Relaxed structures from a DFT study of Mn substituting for Ni at the Σ3 (111)[1-10] symmetric tilt grain boundary in CsCl-type NiAl

They can include metastable forms and reference structures, such as a clean host or a free molecule. Learned potentials proposed many of the starting structures, and made any amorphous part.

A bicrystal and its third vector (Al64MnNi63, net moment 4.4 μB), relaxed in r2SCAN:
128
Lattice="8.0999 0 -0.0002 4.05 7.0148 -0.0002 -0.0007 -0.0003 27.1547" pbc="T T T"
Al 1.015 0.587 0.001
Al 5.065 0.587 0
Al 3.041 4.094 0
Al 7.09 4.094 0
Ni 5.065 2.925 1.185
Ni 9.115 2.923 1.181
Ni 7.089 6.433 1.181
Ni 11.141 6.433 1.181
Al 9.115 5.263 1.749
Al 3.04 1.756 1.759
Al 7.09 1.756 1.759
Al 5.065 5.263 1.759
Ni 1.015 0.587 2.579
Ni 5.065 0.583 2.579
Ni 3.038 4.096 2.579
Ni 7.093 4.096 2.579
Al 5.067 2.926 3.524
Al 9.117 2.923 3.525
Al 7.089 6.435 3.525
Al 11.144 6.435 3.525
Ni 3.04 1.756 4.291
Ni 7.095 1.756 4.291
Ni 5.068 5.267 4.291
Ni 9.117 5.264 4.273
Al 1.018 0.588 5.12
Al 5.068 0.589 5.108
Al 3.043 4.095 5.108
Al 7.092 4.095 5.108
Ni 5.069 2.927 5.973
Ni 9.118 2.923 5.978
Ni 7.09 6.436 5.978
Ni 11.146 6.436 5.978
Al 3.041 1.756 6.786
Al 7.096 1.756 6.786
Al 5.068 5.268 6.786
Al 9.118 5.265 6.758
Ni 1.018 0.588 7.621
Ni 5.068 0.577 7.571
Ni 3.033 4.102 7.571
Ni 7.103 4.101 7.571
Al 5.068 2.927 8.401
Al 9.118 2.915 8.454
Al 7.083 6.44 8.454
Al 11.153 6.44 8.455
Ni 9.118 5.265 9.217
Ni 3.065 1.771 9.312
Ni 7.071 1.771 9.312
Ni 5.069 5.24 9.312
Al 5.069 0.524 10.021
Al 2.988 4.129 10.021
Al 7.15 4.129 10.021
Al 1.019 0.589 10.066
Mn 5.07 2.928 11.007
Ni 9.12 2.925 11.009
Ni 7.093 6.437 11.009
Ni 11.148 6.437 11.01
Al 9.12 5.266 11.814
Al 2.99 1.727 11.872
Al 7.151 1.727 11.872
Al 5.071 5.33 11.872
Ni 1.021 0.59 12.432
Ni 5.071 0.631 12.374
Ni 3.081 4.077 12.374
Ni 7.061 4.077 12.374
Al 5.071 2.928 13.647
Al 9.121 2.957 13.597
Al 7.121 6.421 13.597
Al 11.12 6.421 13.597
Ni 1.021 0.589 14.771
Ni 5.071 0.582 14.767
Ni 3.039 4.101 14.767
Ni 7.102 4.101 14.767
Al 3.043 1.757 15.358
Al 7.098 1.757 15.358
Al 5.07 5.269 15.358
Al 9.12 5.266 15.365
Ni 5.07 2.928 16.175
Ni 9.12 2.928 16.176
Ni 7.095 6.435 16.176
Ni 11.145 6.435 16.176
Al 1.019 0.589 17.118
Al 5.069 0.588 17.116
Al 3.044 4.096 17.115
Al 7.094 4.096 17.116
Ni 3.043 1.757 17.883
Ni 7.093 1.757 17.883
Ni 5.068 5.265 17.883
Ni 9.118 5.265 17.892
Al 5.068 2.926 18.706
Al 9.118 2.925 18.707
Al 7.091 6.434 18.707
Al 11.144 6.434 18.707
Ni 1.017 0.588 19.572
Ni 5.067 0.586 19.57
Ni 3.04 4.096 19.57
Ni 7.094 4.096 19.57
Al 3.043 1.757 20.374
Al 7.092 1.757 20.374
Al 5.067 5.264 20.374
Al 9.117 5.264 20.378
Ni 5.068 2.926 21.177
Ni 9.118 2.926 21.179
Ni 7.092 6.434 21.179
Ni 11.143 6.434 21.179
Al 1.017 0.588 22.043
Al 5.067 0.588 22.043
Al 3.042 4.095 22.043
Al 7.092 4.095 22.043
Ni 3.041 1.756 22.866
Ni 7.092 1.756 22.866
Ni 5.067 5.265 22.866
Ni 9.117 5.264 22.868
Al 5.066 2.925 23.63
Al 9.116 2.925 23.631
Al 7.091 6.433 23.631
Al 11.141 6.433 23.631
Ni 1.014 0.586 24.576
Ni 5.064 0.586 24.575
Ni 3.039 4.093 24.575
Ni 7.089 4.093 24.575
Al 3.039 1.755 25.397
Al 7.089 1.755 25.397
Al 5.064 5.262 25.397
Al 9.114 5.263 25.397
Ni 5.064 2.924 25.974
Ni 9.114 2.924 25.973
Ni 7.089 6.432 25.973
Ni 11.139 6.432 25.973

A bicrystal and its third vector (Al32MnNi31, net moment 4.3 μB), relaxed in r2SCAN:
64
Lattice="4.05 0 -0.0001 0 7.0148 -0.0005 -0.0006 -0.0019 27.1891" pbc="T T T"
Ni 1.015 2.924 1.178
Ni 3.041 6.435 1.176
Al 1.016 5.265 1.744
Al 3.04 1.758 1.755
Ni 1.016 0.586 2.574
Ni 3.041 4.1 2.571
Al 1.016 2.925 3.519
Al 3.041 6.438 3.521
Ni 3.04 1.757 4.288
Ni 1.016 5.269 4.27
Al 1.016 0.591 5.111
Al 3.041 4.098 5.097
Ni 1.017 2.929 5.97
Ni 3.041 6.439 5.975
Al 3.041 1.757 6.787
Al 1.016 5.27 6.762
Ni 1.017 0.577 7.6
Ni 3.042 4.109 7.55
Al 1.017 2.917 8.406
Al 3.041 6.45 8.452
Ni 3.042 1.782 9.349
Ni 1.016 5.241 9.261
Al 1.016 0.53 10.043
Al 3.041 4.167 9.996
Mn 1.016 2.929 11.029
Ni 3.041 6.443 11.03
Al 1.016 5.33 11.878
Al 3.041 1.693 11.96
Ni 1.016 0.623 12.418
Ni 3.041 4.063 12.368
Al 3.041 6.399 13.63
Al 1.016 2.946 13.674
Ni 1.015 0.57 14.79
Ni 3.041 4.093 14.786
Al 3.04 1.745 15.396
Al 1.016 5.259 15.402
Ni 1.015 2.918 16.202
Ni 3.04 6.423 16.207
Al 1.014 0.581 17.144
Al 3.04 4.087 17.142
Ni 3.039 1.751 17.915
Ni 1.014 5.259 17.92
Al 1.014 2.919 18.735
Al 3.04 6.428 18.736
Ni 1.015 0.581 19.6
Ni 3.039 4.091 19.598
Al 3.04 1.752 20.404
Al 1.014 5.258 20.406
Ni 1.015 2.92 21.206
Ni 3.04 6.427 21.207
Al 1.014 0.582 22.071
Al 3.039 4.089 22.072
Ni 3.039 1.75 22.894
Ni 1.014 5.259 22.897
Al 1.013 2.921 23.659
Al 3.038 6.428 23.66
Ni 1.013 0.584 24.603
Ni 3.037 4.092 24.604
Al 3.038 1.752 25.424
Al 1.013 5.26 25.426
Ni 1.012 2.921 26.001
Ni 3.038 6.429 26.001
Al 1.015 0.588 27.184
Al 3.039 4.093 27.182

A bicrystal and its third vector (Al16MnNi15, net moment 3.9 μB), relaxed in r2SCAN:
32
Lattice="4.05 0 0 2.025 3.5074 0 -0.0001 -0.0003 27.2725" pbc="T T T"
Ni 5.066 2.928 1.171
Al 3.041 1.759 1.744
Ni 1.016 0.59 2.566
Al 5.066 2.928 3.514
Ni 3.041 1.759 4.274
Al 1.016 0.59 5.093
Ni 5.066 2.928 5.969
Al 3.041 1.759 6.777
Ni 1.016 0.59 7.553
Al 5.066 2.928 8.418
Ni 3.041 1.759 9.353
Al 1.016 0.59 9.984
Mn 5.066 2.928 11.083
Al 3.041 1.759 12.123
Ni 1.016 0.59 12.402
Al 5.066 2.928 13.753
Ni 1.016 0.59 14.835
Al 3.041 1.759 15.494
Ni 5.066 2.928 16.272
Al 1.016 0.589 17.207
Ni 3.041 1.759 17.999
Al 5.066 2.928 18.803
Ni 1.016 0.589 19.671
Al 3.041 1.759 20.48
Ni 5.066 2.928 21.278
Al 1.016 0.589 22.147
Ni 3.041 1.759 22.968
Al 5.066 2.928 23.734
Ni 1.016 0.589 24.681
Al 3.041 1.758 25.496
Ni 5.066 2.928 26.077
Al 1.016 0.59 27.258
